Relaxed surfaces of LiIO3 (R-3)

Miller indices refer to the conventional cell with roughly a = 5.1 Å, c = 18.3 Å. A slab's termination, or an adsorbate's site, needn't be the most stable one. Unless it was free, the lattice is the bulk crystal's, which may come from another functional.

A (01-12) slab (6 I, 6 Li and 18 O atoms), relaxed in r2SCAN+rVV10 with the first 10 atoms held:
30
Lattice="5.1194 0 0 0 6.6484 0 0 0 25.0762" pbc="T T F"
O 3.483 2.443 11.111
O 4.315 6.271 11.285
I 0 3.105 11.422
Li 2.56 0.656 11.856
O 0.832 1.824 12.36
O 1.727 5.56 12.717
Li 0 0.08 13.22
I 2.56 4.279 13.654
O 3.364 1.113 13.791
O 4.196 4.941 13.965
O 0.998 2.879 6.693
I 2.295 4.121 6.773
O 1.439 5.563 7.386
Li 4.955 2.56 8.166
O 3.271 3.531 8.186
O 4.247 0.888 8.733
Li 2.569 1.973 9.398
I 5.111 6.234 9.644
O 0.794 3.098 9.79
O 1.585 0.343 10.01
O 0.975 0.392 15.066
O 1.765 4.286 15.286
I 2.568 1.15 15.433
Li 5.11 5.411 15.678
O 3.432 6.496 16.344
O 4.408 3.852 16.89
Li 2.724 4.824 16.91
O 1.12 1.821 17.69
I 0.265 3.263 18.304
O 1.562 4.505 18.383

A (11-26) slab (12 I, 12 Li and 36 O atoms), relaxed in r2SCAN+rVV10 with the first 22 atoms held:
60
Lattice="8.391 0 0 -3.1233 8.2987 0 0 0 25.3178" pbc="T T F"
I -1.295 4.25 10.413
I 4.605 1.733 11.022
O 4.097 0.019 11.156
O 3.082 2.666 11.177
O 1.955 5.49 11.246
Li 1.102 1.994 11.659
Li -0.916 7.55 11.718
O 6.622 4.054 12.131
O 7.604 1.227 12.221
O 5.496 6.879 12.2
I 3.973 7.811 12.355
I 1.481 5.295 12.963
O 0.974 3.581 13.097
O -0.042 6.227 13.118
O 1.955 0.753 13.187
Li -2.021 5.556 13.6
Li -0.916 2.813 13.659
O 5.496 2.141 14.141
O 3.499 7.616 14.072
O 4.48 4.788 14.162
I 3.973 3.074 14.296
I 1.481 0.557 14.904
O 5.213 2.288 6.547
I 6.983 2.674 6.643
O 7.467 1.242 7.621
O 5.133 6.595 7.616
O -1.316 4.08 7.75
Li 3.942 2.928 7.853
Li 5.37 0.51 8.032
O 2.164 2.246 8.158
I 1.745 0.483 8.311
O 0.294 8.075 8.295
O 3.381 4.606 8.585
O 2.803 7.269 9.049
I 4.218 6.14 9.065
O 5.032 1.995 9.289
Li 2.04 3.629 9.662
Li 0.991 6.859 9.789
O 1.277 0.384 10.053
O 0.24 3.313 10.317
O -0.737 5.963 10.281
O -0.054 1.494 15.001
O -2.2 7.143 15.036
O -1.091 4.424 15.265
Li 4.463 6.247 15.529
Li 6.537 1.179 15.655
O 3.546 2.812 16.029
O 2.651 5.837 16.269
I 1.236 6.966 16.252
O 5.197 0.201 16.733
I -1.558 4.324 17.007
O 5.16 5.031 17.023
O 6.414 2.562 17.16
Li 3.208 4.298 17.286
Li 4.635 1.879 17.465
O 1.503 0.727 17.568
O 1.11 3.565 17.697
O 0.321 6.511 17.702
I 1.595 2.133 18.675
O 3.364 2.519 18.771

A (0001) slab (6 I, 6 Li and 18 O atoms), relaxed in r2SCAN+rVV10:
30
Lattice="5.1194 0 0 -2.5597 4.4335 0 0 0 30.1019" pbc="T T F"
I 0 0 7.075
O 1.651 0.003 7.797
O 4.291 1.428 7.797
O 1.737 3.003 7.797
Li 2.56 1.478 9.036
Li 0 2.956 8.995
O 0.813 1.436 10.249
O -1.722 3.011 10.249
O 0.909 4.419 10.249
I 0 0 10.988
I 0 2.956 13.088
O -0.81 1.518 13.826
O 1.651 2.973 13.826
O -0.84 4.377 13.826
Li 2.56 1.478 15.015
Li 0 0 15.087
O 0.84 1.535 16.276
O -1.651 2.939 16.276
O 0.81 4.394 16.276
I 0 2.956 17.014
I 2.56 1.478 19.114
O 1.747 0.041 19.852
O 4.21 1.492 19.852
O 1.722 2.9 19.852
Li 0 0 21.066
Li 0 2.956 21.107
O 3.388 0.05 22.305
O 0.909 1.475 22.305
O 3.382 2.909 22.305
I 2.56 1.478 23.027

A (0001) slab (8 I, 8 Li and 24 O atoms), relaxed in r2SCAN+rVV10 with the first 12 atoms held:
40
Lattice="5.1194 0 0 -2.5597 4.4335 0 0 0 36.0572" pbc="T T F"
Li 2.56 1.478 15.006
Li 0 0 15.096
O 0.832 1.546 16.276
O -1.637 2.94 16.276
O 0.805 4.381 16.276
I 0 2.956 17.007
I 2.56 1.478 19.051
O 1.755 0.052 19.781
O 4.196 1.494 19.781
O 1.727 2.887 19.781
Li 0 0 20.961
Li 0 2.956 21.051
I 0 0 7.075
O 1.651 0.003 7.797
O 4.291 1.428 7.797
O 1.737 3.003 7.797
Li 2.56 1.478 9.036
Li 0 2.956 8.995
O 0.813 1.436 10.249
O -1.722 3.011 10.249
O 0.909 4.419 10.249
I 0 0 10.988
I 0 2.956 13.088
O -0.81 1.518 13.826
O 1.651 2.973 13.826
O -0.84 4.377 13.826
O 3.4 0.057 22.231
O 0.909 1.461 22.231
O 3.37 2.916 22.231
I 2.56 1.478 22.969
I 0 0 25.069
O 1.65 0.014 25.808
O 4.282 1.422 25.808
O 1.747 2.997 25.808
Li 0 2.956 27.022
Li 2.56 1.478 27.062
O 0.823 1.431 28.261
O -1.732 3.006 28.261
O 0.909 4.43 28.261
I 0 0 28.982
